Relaxed point defects in ZnBeS2 (P-4m2)

Each is one defect in a periodic cell, named by the atoms that it adds and removes. Nearby atoms may have rearranged, and its site needn't be the most stable one. Unless it was free, the lattice is the bulk crystal's, which may come from another functional.

Li in place of one Be atom (Be11LiS24Zn12, charge +1), relaxed in r2SCAN:
48
Lattice="-3.6086 -7.2171 -5.189 3.6086 -7.2171 5.189 -7.2171 3.6086 5.189" pbc="T T T"
S -3.429 -5.89 -3.282
Be -1.926 -9.01 -2.722
Be -5.448 -5.571 -2.458
S -2.277 -7.028 -1.866
S -5.389 -3.688 -1.495
S -1.853 -10.746 -1.433
S -5.557 -7.327 -1.34
S -1.859 -3.322 -1.322
Zn -7.176 -3.645 -0.05
Zn -3.737 -7.218 0.02
Zn -3.657 -3.569 0.018
S -6.904 -1.814 1.234
S -3.611 -9.028 1.427
S -3.62 -5.406 1.419
S -0.01 -5.378 1.443
S -0.065 -1.918 1.405
S -0.001 -9.077 1.462
S -7.263 -5.397 1.458
S -3.555 -1.804 1.472
Be -5.336 -1.769 2.545
Be -5.424 -9.055 2.587
Be -1.844 -9.064 2.607
Be -5.417 -5.431 2.559
Be -1.823 -5.439 2.59
Be 1.814 -5.353 2.618
Be -1.819 -1.869 2.622
Li -8.593 -1.423 2.577
S -5.349 -7.237 3.729
S -1.759 -7.232 3.694
S -5.448 -3.616 3.722
S -5.447 -0.004 3.733
S -5.414 -10.835 3.759
S 1.818 -7.098 3.787
S -1.812 -3.662 3.772
Zn -7.181 -6.882 4.92
Zn -7.253 -0.031 5.118
Zn -3.519 -7.179 5.171
Zn -0.005 -7.246 5.2
Zn -3.613 -3.607 5.187
Zn -0.03 -3.648 5.236
Zn -7.208 3.501 5.197
Zn -3.737 -0.007 5.256
Zn -6.882 -3.602 5.429
S 0.042 -5.451 6.649
S -3.602 -5.394 6.631
S -3.635 -1.812 6.655
Be -1.792 -5.417 7.789
Be -5.35 -5.305 7.855
